Relaxed structures from a DFT study of Hf(NEtMe)4 adsorbed on bare Pt(111)

They can include metastable forms and reference structures, such as a clean host or a free molecule. Learned potentials proposed many of the starting structures, and made any amorphous part.

A slab (C12H32HfN4Pt100), relaxed in r2SCAN+rVV10 with the first 50 atoms held:
149
Lattice="13.878 0 0 -6.939 12.0187 0 0 0 31" pbc="T T F"
Pt 0 1.603 5
Pt 2.776 1.603 5
Pt 5.551 1.603 5
Pt 8.327 1.603 5
Pt 11.102 1.603 5
Pt -1.388 4.006 5
Pt 1.388 4.006 5
Pt 4.163 4.006 5
Pt 6.939 4.006 5
Pt 9.715 4.006 5
Pt -2.776 6.41 5
Pt 0 6.41 5
Pt 2.776 6.41 5
Pt 5.551 6.41 5
Pt 8.327 6.41 5
Pt -4.163 8.814 5
Pt -1.388 8.814 5
Pt 1.388 8.814 5
Pt 4.163 8.814 5
Pt 6.939 8.814 5
Pt -5.551 11.217 5
Pt -2.776 11.217 5
Pt 0 11.217 5
Pt 2.776 11.217 5
Pt 5.551 11.217 5
Pt 1.388 0.801 7.266
Pt 4.163 0.801 7.266
Pt 6.939 0.801 7.266
Pt 9.715 0.801 7.266
Pt 12.49 0.801 7.266
Pt 0 3.205 7.266
Pt 2.776 3.205 7.266
Pt 5.551 3.205 7.266
Pt 8.327 3.205 7.266
Pt 11.102 3.205 7.266
Pt -1.388 5.609 7.266
Pt 1.388 5.609 7.266
Pt 4.163 5.609 7.266
Pt 6.939 5.609 7.266
Pt 9.715 5.609 7.266
Pt -2.776 8.012 7.266
Pt 0 8.012 7.266
Pt 2.776 8.012 7.266
Pt 5.551 8.012 7.266
Pt 8.327 8.012 7.266
Pt -4.163 10.416 7.266
Pt -1.388 10.416 7.266
Pt 1.388 10.416 7.266
Pt 4.163 10.416 7.266
Pt 6.939 10.416 7.266
Pt -1.387 2.409 9.497
Pt 1.383 2.407 9.5
Pt 4.169 2.4 9.507
Pt 6.951 2.397 9.507
Pt 9.723 2.402 9.505
Pt -2.775 4.826 9.504
Pt 2.782 4.804 9.505
Pt 5.557 4.805 9.507
Pt 8.33 4.81 9.494
Pt 4.159 7.214 9.5
Pt 6.945 7.215 9.502
Pt -0.014 9.607 9.504
Pt 2.772 9.612 9.497
Pt 5.564 9.614 9.499
Pt -6.932 12.008 9.499
Pt -4.164 12.013 9.501
Pt -1.387 12.015 9.495
Pt 1.395 12.013 9.505
Pt 4.172 12.013 9.506
Pt 0.002 4.834 9.554
Pt -4.143 7.227 9.556
Pt -1.372 7.201 9.579
Pt 1.367 7.198 9.555
Pt -5.512 9.592 9.563
Pt -2.777 9.59 9.556
Pt -0.002 1.6 11.783
Pt 2.783 1.601 11.78
Pt 5.563 1.608 11.788
Pt 8.334 1.599 11.794
Pt 11.103 1.588 11.792
Pt -1.403 3.974 11.765
Pt 1.406 3.991 11.776
Pt 4.175 4.001 11.791
Pt 6.941 3.993 11.787
Pt 9.713 3.992 11.771
Pt 2.8 6.406 11.775
Pt 5.557 6.405 11.78
Pt 8.318 6.383 11.763
Pt 1.408 8.848 11.765
Pt 4.166 8.817 11.782
Pt 6.923 8.815 11.783
Pt -5.563 11.231 11.782
Pt -2.758 11.238 11.761
Pt 0.013 11.226 11.776
Pt 2.789 11.226 11.792
Pt 5.553 11.216 11.795
Pt -2.789 6.381 11.861
Pt -1.37 8.838 11.857
Pt -0.005 6.417 12.006
Pt -4.159 8.81 12.017
N -0.015 6.444 14.102
N -4.122 8.792 14.116
H -1.35 10.615 14.139
H -0.765 4.489 14.207
H 0.99 4.588 14.171
H 11.048 4.561 14.196
H 8.581 7.038 14.192
H 1.155 8.206 14.205
H -5.158 10.63 14.196
H -3.405 10.763 14.2
H 2.092 6.688 14.274
Hf -2.061 7.625 14.291
H 7.654 8.552 14.344
H 8.616 4.927 14.567
C 0.083 5.052 14.603
C 1.158 7.182 14.588
C 8.592 8.043 14.615
C -4.235 10.185 14.613
H 9.148 3.313 15.013
C -0.957 10.412 15.138
H 0.113 10.654 15.097
C 10.691 4.791 15.206
C 9.227 4.369 15.282
N -2.913 6.199 15.479
N -1.194 9.028 15.51
H 1.136 7.222 15.679
H 8.642 7.955 15.703
H -1.435 11.112 15.841
H 11.276 4.168 15.903
C 0.131 4.915 16.119
C -4.257 10.323 16.129
H 8.801 4.491 16.279
H 0.033 3.857 16.369
H -4.199 11.385 16.375
H 1.072 5.267 16.542
H -0.696 5.452 16.586
H 1.353 9.104 16.609
H -3.4 9.822 16.58
H -5.173 9.932 16.571
C -3.283 6.561 16.837
C -0.79 8.759 16.891
H 9.533 6.378 17.033
H -3.104 7.621 17.028
H -0.769 7.675 17.044
C 0.556 9.348 17.312
H 0.509 10.434 17.397
H -2.71 5.985 17.581
H -1.551 9.151 17.59
H 0.831 8.952 18.292

A slab (C12H32HfN4Pt100), relaxed in r2SCAN+rVV10 with the first 50 atoms held:
149
Lattice="13.878 0 0 -6.939 12.0187 0 0 0 31" pbc="T T F"
Pt 0 1.603 5
Pt 2.776 1.603 5
Pt 5.551 1.603 5
Pt 8.327 1.603 5
Pt 11.102 1.603 5
Pt -1.388 4.006 5
Pt 1.388 4.006 5
Pt 4.163 4.006 5
Pt 6.939 4.006 5
Pt 9.715 4.006 5
Pt -2.776 6.41 5
Pt 0 6.41 5
Pt 2.776 6.41 5
Pt 5.551 6.41 5
Pt 8.327 6.41 5
Pt -4.163 8.814 5
Pt -1.388 8.814 5
Pt 1.388 8.814 5
Pt 4.163 8.814 5
Pt 6.939 8.814 5
Pt -5.551 11.217 5
Pt -2.776 11.217 5
Pt 0 11.217 5
Pt 2.776 11.217 5
Pt 5.551 11.217 5
Pt 1.388 0.801 7.266
Pt 4.163 0.801 7.266
Pt 6.939 0.801 7.266
Pt 9.715 0.801 7.266
Pt 12.49 0.801 7.266
Pt 0 3.205 7.266
Pt 2.776 3.205 7.266
Pt 5.551 3.205 7.266
Pt 8.327 3.205 7.266
Pt 11.102 3.205 7.266
Pt -1.388 5.609 7.266
Pt 1.388 5.609 7.266
Pt 4.163 5.609 7.266
Pt 6.939 5.609 7.266
Pt 9.715 5.609 7.266
Pt -2.776 8.012 7.266
Pt 0 8.012 7.266
Pt 2.776 8.012 7.266
Pt 5.551 8.012 7.266
Pt 8.327 8.012 7.266
Pt -4.163 10.416 7.266
Pt -1.388 10.416 7.266
Pt 1.388 10.416 7.266
Pt 4.163 10.416 7.266
Pt 6.939 10.416 7.266
Pt 0.005 0.004 9.506
Pt 1.393 2.402 9.504
Pt 4.187 2.389 9.502
Pt 9.706 2.383 9.512
Pt 12.49 2.401 9.506
Pt 0.005 4.806 9.502
Pt 2.79 4.793 9.496
Pt 11.101 4.794 9.5
Pt -4.157 7.199 9.498
Pt -1.378 7.213 9.497
Pt 1.388 7.215 9.495
Pt 4.168 7.199 9.497
Pt 6.943 7.208 9.5
Pt -5.545 9.614 9.506
Pt -2.765 9.614 9.499
Pt 2.777 9.615 9.502
Pt 5.556 9.615 9.503
Pt -4.151 12.014 9.496
Pt 4.163 12.012 9.5
Pt 5.584 0.002 9.563
Pt 8.312 0.001 9.565
Pt 6.951 2.414 9.582
Pt 5.583 4.783 9.561
Pt 8.313 4.781 9.554
Pt 0.005 9.653 9.555
Pt 0.008 1.597 11.792
Pt 2.777 1.599 11.774
Pt 5.535 1.602 11.849
Pt 11.118 1.594 11.786
Pt -1.366 3.997 11.79
Pt 1.385 3.999 11.791
Pt 4.14 3.995 11.777
Pt 9.757 3.996 11.777
Pt -2.758 6.399 11.782
Pt 0.006 6.392 11.786
Pt 2.787 6.388 11.778
Pt 5.549 6.42 11.773
Pt 8.349 6.429 11.754
Pt -4.153 8.818 11.778
Pt -1.387 8.788 11.772
Pt 1.41 8.778 11.759
Pt 4.18 8.807 11.78
Pt 6.947 8.822 11.784
Pt -5.552 11.217 11.787
Pt -2.789 11.211 11.768
Pt 2.812 11.211 11.783
Pt 5.57 11.216 11.79
Pt 8.358 1.591 11.878
Pt 6.959 4.01 12.036
Pt 0.015 11.195 12.033
H 8.046 6.582 13.917
H 1.128 8.683 13.893
H 3.835 0.949 14.075
N 6.948 3.963 14.128
N 0.001 11.283 14.123
H 9.911 1.957 14.17
H 9.029 4.198 14.228
H 2.087 11.1 14.245
Hf 6.889 1.614 14.311
H 4.849 4.104 14.327
H 5.674 5.673 14.284
H -2.096 11.09 14.295
H -1.23 9.555 14.389
C 5.748 4.637 14.643
C -1.189 10.615 14.669
C 8.15 4.566 14.768
C 1.209 10.696 14.763
H 3.3 2.368 14.949
C 8.212 6.075 14.887
C 1.301 9.186 14.864
C 3.829 1.406 15.072
C 9.832 1.771 15.247
H 9.208 6.365 15.225
H 2.307 8.911 15.184
H 10.429 0.873 15.465
N 5.21 1.666 15.47
H 2.053 0.313 15.563
N 8.446 1.583 15.64
H 7.476 6.478 15.584
H 0.583 8.763 15.568
H 5.79 4.66 15.738
H 10.306 2.622 15.754
H 8.198 4.134 15.775
H -1.167 10.695 15.763
H 1.23 11.095 15.782
C 3.024 0.522 16.017
H -3.413 11.589 16.198
C 5.261 2.291 16.783
H 4.504 3.084 16.865
H 2.846 1.004 16.979
C 8.346 1.173 17.036
H 6.234 2.75 16.966
H 9.012 0.31 17.203
H 7.331 0.817 17.237
H 5.075 1.576 17.595
H 9.752 2.573 17.93
H 8.081 3.135 17.949
C 8.717 2.254 18.05
H 8.603 1.87 19.065

A slab (C12H32HfN4Pt100), relaxed in r2SCAN+rVV10 with the first 50 atoms held:
149
Lattice="13.878 0 0 -6.939 12.0187 0 0 0 31" pbc="T T F"
Pt 0 1.603 5
Pt 2.776 1.603 5
Pt 5.551 1.603 5
Pt 8.327 1.603 5
Pt 11.102 1.603 5
Pt -1.388 4.006 5
Pt 1.388 4.006 5
Pt 4.163 4.006 5
Pt 6.939 4.006 5
Pt 9.715 4.006 5
Pt -2.776 6.41 5
Pt 0 6.41 5
Pt 2.776 6.41 5
Pt 5.551 6.41 5
Pt 8.327 6.41 5
Pt -4.163 8.814 5
Pt -1.388 8.814 5
Pt 1.388 8.814 5
Pt 4.163 8.814 5
Pt 6.939 8.814 5
Pt -5.551 11.217 5
Pt -2.776 11.217 5
Pt 0 11.217 5
Pt 2.776 11.217 5
Pt 5.551 11.217 5
Pt 1.388 0.801 7.266
Pt 4.163 0.801 7.266
Pt 6.939 0.801 7.266
Pt 9.715 0.801 7.266
Pt 12.49 0.801 7.266
Pt 0 3.205 7.266
Pt 2.776 3.205 7.266
Pt 5.551 3.205 7.266
Pt 8.327 3.205 7.266
Pt 11.102 3.205 7.266
Pt -1.388 5.609 7.266
Pt 1.388 5.609 7.266
Pt 4.163 5.609 7.266
Pt 6.939 5.609 7.266
Pt 9.715 5.609 7.266
Pt -2.776 8.012 7.266
Pt 0 8.012 7.266
Pt 2.776 8.012 7.266
Pt 5.551 8.012 7.266
Pt 8.327 8.012 7.266
Pt -4.163 10.416 7.266
Pt -1.388 10.416 7.266
Pt 1.388 10.416 7.266
Pt 4.163 10.416 7.266
Pt 6.939 10.416 7.266
Pt 5.567 0.015 9.499
Pt 1.382 2.38 9.493
Pt 9.711 2.391 9.508
Pt 12.485 2.391 9.507
Pt -0.01 4.806 9.483
Pt 2.791 4.79 9.539
Pt 8.301 4.78 9.531
Pt 11.093 4.806 9.497
Pt -4.146 7.212 9.481
Pt -1.379 7.22 9.5
Pt 1.402 7.195 9.504
Pt 4.173 7.199 9.531
Pt 6.942 7.198 9.477
Pt -5.542 9.606 9.491
Pt -2.749 9.622 9.501
Pt 0.028 9.61 9.502
Pt -4.149 12.007 9.493
Pt 1.398 12.008 9.505
Pt 4.159 12.001 9.511
Pt 6.934 11.992 9.502
Pt 4.16 2.427 9.57
Pt 6.931 2.436 9.588
Pt 5.533 4.777 9.605
Pt 2.813 9.573 9.589
Pt 5.526 9.587 9.559
Pt 1.302 3.967 11.732
Pt 8.388 6.441 11.708
Pt 2.742 1.533 11.768
Pt -0.026 1.562 11.787
Pt 5.552 1.556 11.791
Pt 8.334 1.581 11.791
Pt 11.094 1.576 11.797
Pt -1.409 3.984 11.782
Pt 9.736 3.991 11.777
Pt -2.752 6.401 11.783
Pt -0.008 6.396 11.776
Pt 2.767 6.399 11.795
Pt 5.609 6.437 11.783
Pt -4.113 8.821 11.78
Pt -1.372 8.806 11.794
Pt 1.376 8.793 11.799
Pt 7.004 8.816 11.751
Pt -5.547 11.196 11.784
Pt -2.761 11.2 11.793
Pt 0.014 11.196 11.794
Pt 2.782 11.194 11.802
Pt 5.553 11.195 11.79
Pt 4.051 3.973 12.028
Pt 6.942 4.047 12.015
Pt 4.195 8.731 12.058
H 1.584 3.631 13.923
H 2 6.146 13.977
N 6.904 4.431 14.108
H 8.864 5.28 14.107
N 4.426 8.181 14.087
N 3.669 3.917 14.211
Hf 4.982 5.647 14.202
H 7.564 6.466 14.184
H 6.516 8.519 14.239
H 3 10.62 14.157
H 3.323 1.836 14.318
H 5.022 2.282 14.288
H 6.854 2.331 14.28
H 2.351 8.161 14.361
H 5.551 9.983 14.368
C 7.869 5.468 14.532
H 8.408 3.055 14.575
C 5.576 8.922 14.635
C 4.053 2.573 14.678
C 2.262 4.113 14.656
C 7.335 3.17 14.781
C 1.861 5.545 14.89
C 3.225 8.576 14.867
H 0.795 5.608 15.122
C 3.001 10.062 15.105
H 2.138 3.542 15.584
H 7.947 5.479 15.62
H 2.019 10.2 15.562
H 2.417 6.001 15.711
H 5.567 8.847 15.726
H 4.061 2.544 15.775
H 3.322 8.075 15.842
H 3.751 10.507 15.76
C 7.08 3.101 16.277
N 5.165 5.941 16.256
H 6.845 7.23 16.298
H 6.019 3.166 16.506
H 7.446 2.139 16.64
H 3.728 4.483 16.702
H 7.597 3.882 16.836
C 6.139 6.752 16.971
C 4.387 5.173 17.23
H 5.668 7.55 17.561
H 6.715 6.131 17.675
H 2.896 6.706 17.667
H 5.07 4.549 17.829
C 3.549 6.01 18.197
H 2.922 5.352 18.802
H 4.172 6.588 18.88

A slab (Pt100), relaxed in r2SCAN+rVV10 with the first 50 atoms held:
100
Lattice="13.878 0 0 -6.939 12.0187 0 0 0 24" pbc="T T F"
Pt 0 1.603 5
Pt 2.776 1.603 5
Pt 5.551 1.603 5
Pt 8.327 1.603 5
Pt 11.102 1.603 5
Pt -1.388 4.006 5
Pt 1.388 4.006 5
Pt 4.163 4.006 5
Pt 6.939 4.006 5
Pt 9.715 4.006 5
Pt -2.776 6.41 5
Pt 0 6.41 5
Pt 2.776 6.41 5
Pt 5.551 6.41 5
Pt 8.327 6.41 5
Pt -4.163 8.814 5
Pt -1.388 8.814 5
Pt 1.388 8.814 5
Pt 4.163 8.814 5
Pt 6.939 8.814 5
Pt -5.551 11.217 5
Pt -2.776 11.217 5
Pt 0 11.217 5
Pt 2.776 11.217 5
Pt 5.551 11.217 5
Pt 1.388 0.801 7.266
Pt 4.163 0.801 7.266
Pt 6.939 0.801 7.266
Pt 9.715 0.801 7.266
Pt 12.49 0.801 7.266
Pt 0 3.205 7.266
Pt 2.776 3.205 7.266
Pt 5.551 3.205 7.266
Pt 8.327 3.205 7.266
Pt 11.102 3.205 7.266
Pt -1.388 5.609 7.266
Pt 1.388 5.609 7.266
Pt 4.163 5.609 7.266
Pt 6.939 5.609 7.266
Pt 9.715 5.609 7.266
Pt -2.776 8.012 7.266
Pt 0 8.012 7.266
Pt 2.776 8.012 7.266
Pt 5.551 8.012 7.266
Pt 8.327 8.012 7.266
Pt -4.163 10.416 7.266
Pt -1.388 10.416 7.266
Pt 1.388 10.416 7.266
Pt 4.163 10.416 7.266
Pt 6.939 10.416 7.266
Pt -1.385 2.403 9.509
Pt 1.391 2.403 9.509
Pt 4.168 2.401 9.51
Pt 6.944 2.401 9.509
Pt 9.719 2.402 9.51
Pt -2.772 4.807 9.51
Pt 0.004 4.806 9.509
Pt 2.78 4.805 9.51
Pt 5.555 4.805 9.51
Pt 8.33 4.806 9.51
Pt -4.159 7.209 9.51
Pt -1.384 7.209 9.51
Pt 1.391 7.209 9.509
Pt 4.166 7.209 9.51
Pt 6.942 7.209 9.51
Pt -5.546 9.612 9.509
Pt -2.771 9.612 9.51
Pt 0.002 9.612 9.51
Pt 2.778 9.613 9.51
Pt 5.556 9.612 9.509
Pt -6.934 12.016 9.509
Pt -4.16 12.017 9.51
Pt -1.385 12.017 9.51
Pt 1.392 12.016 9.51
Pt 4.168 12.016 9.51
Pt 0.005 1.599 11.787
Pt 2.78 1.6 11.787
Pt 5.556 1.601 11.788
Pt 8.332 1.599 11.788
Pt 11.107 1.599 11.788
Pt -1.383 4.003 11.787
Pt 1.391 4.005 11.787
Pt 4.167 4.004 11.788
Pt 6.943 4.002 11.788
Pt 9.719 4.002 11.787
Pt -2.771 6.407 11.789
Pt 0.004 6.408 11.788
Pt 2.779 6.408 11.787
Pt 5.556 6.407 11.787
Pt 8.332 6.406 11.787
Pt -4.157 8.81 11.788
Pt -1.383 8.811 11.789
Pt 1.393 8.812 11.787
Pt 4.169 8.812 11.787
Pt 6.945 8.81 11.788
Pt -5.545 11.213 11.788
Pt -2.77 11.214 11.787
Pt 0.005 11.215 11.787
Pt 2.782 11.216 11.788
Pt 5.558 11.214 11.788

The free adsorbate (C12H32HfN4), relaxed in r2SCAN+rVV10:
49
C12H32HfN4
Hf -0.253 -0.03 0.038
C 2.979 1.78 1.487
C 1.837 0.929 2.036
N 0.541 1.213 1.443
C -0.018 2.482 1.86
H 3.064 1.638 0.408
H 2.814 2.841 1.681
H 3.929 1.503 1.948
H 1.778 1.054 3.129
H 2.075 -0.129 1.866
H -1.038 2.587 1.483
H -0.064 2.553 2.957
H 0.554 3.35 1.502
C -3.236 -2.81 0.346
C -1.739 -2.556 0.186
N -1.209 -1.509 1.046
C -1.279 -1.818 2.457
H -3.8 -1.884 0.217
H -3.466 -3.207 1.335
H -3.584 -3.536 -0.392
H -1.194 -3.501 0.355
H -1.536 -2.28 -0.861
H -2.309 -1.858 2.833
H -0.752 -1.053 3.028
H -0.814 -2.792 2.68
C -1.533 3.45 -1.609
C -0.833 2.114 -1.844
N -1.487 0.966 -1.234
C -2.805 0.693 -1.759
H -1.661 3.637 -0.542
H -2.518 3.467 -2.078
H -0.949 4.267 -2.036
H -0.721 1.956 -2.93
H 0.193 2.184 -1.444
H -3.172 -0.258 -1.371
H -2.793 0.625 -2.858
H -3.541 1.46 -1.487
C 3.5 -1.795 -0.308
C 1.999 -2.035 -0.453
N 1.258 -0.919 -1.02
C 1.61 -0.648 -2.398
H 3.978 -2.648 0.178
H 3.693 -0.903 0.291
H 3.979 -1.658 -1.278
H 1.577 -2.264 0.534
H 1.843 -2.939 -1.067
H 1.534 -1.555 -3.018
H 2.632 -0.262 -2.512
H 0.934 0.096 -2.825

A slab (C12H32HfN4Pt100), relaxed in rev-vdW-DF2 with the first 50 atoms held:
149
Lattice="13.9793 0 0 -6.9897 12.1064 0 0 0 31.2263" pbc="T T F"
Pt 0 1.615 5.037
Pt 2.796 1.615 5.037
Pt 5.591 1.615 5.037
Pt 8.388 1.615 5.037
Pt 11.183 1.615 5.037
Pt -1.398 4.035 5.037
Pt 1.398 4.035 5.037
Pt 4.193 4.035 5.037
Pt 6.99 4.035 5.037
Pt 9.786 4.035 5.037
Pt -2.796 6.457 5.037
Pt 0 6.457 5.037
Pt 2.796 6.457 5.037
Pt 5.591 6.457 5.037
Pt 8.388 6.457 5.037
Pt -4.193 8.878 5.037
Pt -1.398 8.878 5.037
Pt 1.398 8.878 5.037
Pt 4.193 8.878 5.037
Pt 6.99 8.878 5.037
Pt -5.592 11.299 5.037
Pt -2.796 11.299 5.037
Pt 0 11.299 5.037
Pt 2.796 11.299 5.037
Pt 5.591 11.299 5.037
Pt 1.398 0.807 7.319
Pt 4.193 0.807 7.319
Pt 6.99 0.807 7.319
Pt 9.786 0.807 7.319
Pt 12.581 0.807 7.319
Pt 0 3.228 7.319
Pt 2.796 3.228 7.319
Pt 5.591 3.228 7.319
Pt 8.388 3.228 7.319
Pt 11.183 3.228 7.319
Pt -1.398 5.65 7.319
Pt 1.398 5.65 7.319
Pt 4.193 5.65 7.319
Pt 6.99 5.65 7.319
Pt 9.786 5.65 7.319
Pt -2.796 8.07 7.319
Pt 0 8.07 7.319
Pt 2.796 8.07 7.319
Pt 5.591 8.07 7.319
Pt 8.388 8.07 7.319
Pt -4.193 10.492 7.319
Pt -1.398 10.492 7.319
Pt 1.398 10.492 7.319
Pt 4.193 10.492 7.319
Pt 6.99 10.492 7.319
Pt -1.396 2.425 9.567
Pt 1.394 2.424 9.57
Pt 4.199 2.418 9.577
Pt 7.001 2.415 9.576
Pt 9.794 2.418 9.574
Pt 2.801 4.84 9.574
Pt 5.597 4.841 9.576
Pt 8.392 4.844 9.562
Pt -2.793 4.859 9.572
Pt 0.003 4.868 9.623
Pt -4.174 7.28 9.624
Pt -1.383 7.254 9.645
Pt 1.377 7.25 9.622
Pt 4.191 7.267 9.57
Pt 6.996 7.267 9.571
Pt -5.553 9.663 9.631
Pt -2.797 9.661 9.623
Pt -0.013 9.676 9.572
Pt 2.794 9.681 9.567
Pt 5.604 9.684 9.569
Pt -6.983 12.097 9.57
Pt -4.194 12.101 9.57
Pt -1.396 12.103 9.564
Pt 1.405 12.1 9.574
Pt 4.203 12.101 9.576
Pt -1.413 4.004 11.848
Pt 9.785 4.022 11.849
Pt 8.379 6.43 11.846
Pt 1.417 8.91 11.846
Pt -2.777 11.321 11.842
Pt 0 1.612 11.868
Pt 2.803 1.614 11.864
Pt 5.604 1.62 11.87
Pt 8.395 1.61 11.876
Pt 11.185 1.6 11.874
Pt 1.416 4.021 11.86
Pt 4.205 4.031 11.874
Pt 6.992 4.023 11.868
Pt -2.81 6.429 11.943
Pt 2.818 6.452 11.858
Pt 5.597 6.452 11.865
Pt -1.381 8.9 11.942
Pt 4.197 8.88 11.867
Pt 6.975 8.878 11.865
Pt -5.602 11.313 11.864
Pt 0.012 11.307 11.857
Pt 2.809 11.306 11.875
Pt 5.595 11.297 11.878
Pt -0.01 6.464 12.087
Pt -4.184 8.874 12.098
N -0.029 6.496 14.206
N -4.145 8.869 14.221
H -0.788 4.535 14.315
H 0.978 4.63 14.272
H 11.105 4.624 14.298
H 8.634 7.12 14.308
H 1.143 8.27 14.302
H -1.286 10.633 14.252
H -5.146 10.739 14.266
H -3.38 10.832 14.296
H 2.089 6.745 14.371
Hf -2.085 7.683 14.406
H 7.717 8.656 14.433
H 8.656 4.977 14.721
C 0.069 5.1 14.711
C 1.148 7.24 14.69
C 8.654 8.136 14.721
C -4.235 10.273 14.706
H 9.218 3.348 15.129
C 10.755 4.845 15.321
C -0.927 10.437 15.274
H 0.157 10.655 15.265
C 9.291 4.409 15.416
N -2.955 6.259 15.602
N -1.21 9.061 15.664
H 1.131 7.282 15.789
H 8.69 8.064 15.82
H 11.358 4.217 16.013
H -1.413 11.167 15.954
C 0.127 4.963 16.233
C -4.282 10.435 16.225
H 8.882 4.507 16.432
H 0.03 3.897 16.485
H -4.202 11.507 16.457
H 1.079 5.316 16.652
H -0.699 5.505 16.713
H -3.443 9.917 16.708
H -5.224 10.073 16.658
H 1.328 9.062 16.87
C -3.35 6.621 16.958
H 9.555 6.437 17.136
C -0.849 8.798 17.064
H -3.17 7.686 17.159
H -0.856 7.709 17.231
C 0.5 9.362 17.527
H 0.489 10.459 17.574
H -2.789 6.033 17.715
H -1.627 9.22 17.739
H 0.714 8.989 18.539

A slab (C12H32HfN4Pt100), relaxed in vdW-DF2 with the first 50 atoms held:
149
Lattice="14.5539 0 0 -7.2769 12.604 0 0 0 32.5097" pbc="T T F"
Pt 0 1.681 5.243
Pt 2.911 1.681 5.243
Pt 5.821 1.681 5.243
Pt 8.732 1.681 5.243
Pt 11.643 1.681 5.243
Pt -1.456 4.201 5.243
Pt 1.456 4.201 5.243
Pt 4.366 4.201 5.243
Pt 7.277 4.201 5.243
Pt 10.188 4.201 5.243
Pt -2.911 6.722 5.243
Pt 0 6.722 5.243
Pt 2.911 6.722 5.243
Pt 5.821 6.722 5.243
Pt 8.732 6.722 5.243
Pt -4.366 9.243 5.243
Pt -1.456 9.243 5.243
Pt 1.456 9.243 5.243
Pt 4.366 9.243 5.243
Pt 7.277 9.243 5.243
Pt -5.821 11.763 5.243
Pt -2.911 11.763 5.243
Pt 0 11.763 5.243
Pt 2.911 11.763 5.243
Pt 5.821 11.763 5.243
Pt 1.456 0.84 7.62
Pt 4.366 0.84 7.62
Pt 7.277 0.84 7.62
Pt 10.188 0.84 7.62
Pt 13.098 0.84 7.62
Pt 0 3.361 7.62
Pt 2.911 3.361 7.62
Pt 5.821 3.361 7.62
Pt 8.732 3.361 7.62
Pt 11.643 3.361 7.62
Pt -1.456 5.882 7.62
Pt 1.456 5.882 7.62
Pt 4.366 5.882 7.62
Pt 7.277 5.882 7.62
Pt 10.188 5.882 7.62
Pt -2.911 8.402 7.62
Pt 0 8.402 7.62
Pt 2.911 8.402 7.62
Pt 5.821 8.402 7.62
Pt 8.732 8.402 7.62
Pt -4.366 10.923 7.62
Pt -1.456 10.923 7.62
Pt 1.456 10.923 7.62
Pt 4.366 10.923 7.62
Pt 7.277 10.923 7.62
Pt -1.463 2.539 9.948
Pt 8.732 5.05 9.944
Pt 2.891 10.08 9.949
Pt -1.46 12.6 9.947
Pt 1.438 2.528 9.952
Pt 4.365 2.52 9.962
Pt 7.286 2.515 9.961
Pt 10.193 2.524 9.96
Pt 2.906 5.044 9.956
Pt 5.82 5.045 9.961
Pt -2.916 5.084 9.965
Pt -0.011 5.09 10.033
Pt -4.335 7.586 10.038
Pt 1.408 7.55 10.031
Pt 4.351 7.574 9.953
Pt 7.285 7.571 9.954
Pt -2.913 10.046 10.038
Pt -5.765 10.051 10.041
Pt -0.039 10.069 9.966
Pt 5.834 10.086 9.953
Pt -4.369 12.594 9.953
Pt 1.454 12.596 9.962
Pt 4.37 12.601 9.963
Pt 7.279 12.593 9.952
Pt -1.449 7.558 10.077
Pt 2.909 1.682 12.345
Pt -1.493 4.162 12.33
Pt 1.468 4.187 12.334
Pt 10.178 4.194 12.333
Pt 2.927 6.721 12.333
Pt 5.821 6.726 12.345
Pt 8.716 6.693 12.325
Pt 1.464 9.296 12.327
Pt 7.247 9.251 12.344
Pt -5.848 11.789 12.34
Pt -2.891 11.796 12.322
Pt 0.002 11.775 12.347
Pt -0.015 1.685 12.352
Pt 5.829 1.694 12.358
Pt 8.732 1.681 12.367
Pt 11.632 1.665 12.366
Pt 4.369 4.202 12.358
Pt 7.268 4.189 12.354
Pt 4.355 9.253 12.35
Pt 2.917 11.781 12.366
Pt 5.813 11.767 12.368
Pt -2.936 6.701 12.512
Pt -1.446 9.265 12.514
Pt -0.036 6.732 12.662
Pt -4.358 9.247 12.67
N -0.087 6.778 14.855
H 9.019 7.495 14.946
H 1.118 8.543 14.945
N -4.289 9.226 14.868
H -1.356 10.987 14.943
H -5.272 11.118 14.937
H -0.832 4.8 14.978
H 0.92 4.899 14.957
H 11.588 4.931 14.999
H 2.041 7.026 15.034
H -3.518 11.197 14.964
Hf -2.187 7.997 15.058
H 8.137 9.029 15.102
H 9.115 5.293 15.346
C 1.116 7.529 15.34
C 0.014 5.36 15.372
C 9.056 8.494 15.37
C -4.373 10.653 15.363
H 9.656 3.661 15.737
H 0.082 10.983 15.946
C 9.723 4.71 16.041
C 11.204 5.147 15.997
C -0.996 10.784 15.951
N -3.086 6.581 16.296
N -1.298 9.388 16.339
H 1.094 7.581 16.429
H 9.102 8.406 16.458
H -1.471 11.501 16.637
H 11.772 4.526 16.707
C 0.056 5.228 16.91
C -4.421 10.813 16.897
H 9.292 4.795 17.04
H -4.331 11.877 17.128
H -0.043 4.169 17.161
H 0.999 5.58 17.329
H -5.364 10.463 17.32
H -0.765 5.768 17.383
H -3.599 10.289 17.384
H 1.231 9.319 17.621
C -3.511 6.922 17.671
H 9.976 6.731 17.823
C -0.96 9.128 17.766
H -3.338 7.975 17.888
H -0.997 8.05 17.939
C 0.409 9.658 18.252
H 0.434 10.748 18.283
H -2.96 6.326 18.415
H -1.732 9.578 18.413
H 0.585 9.293 19.267
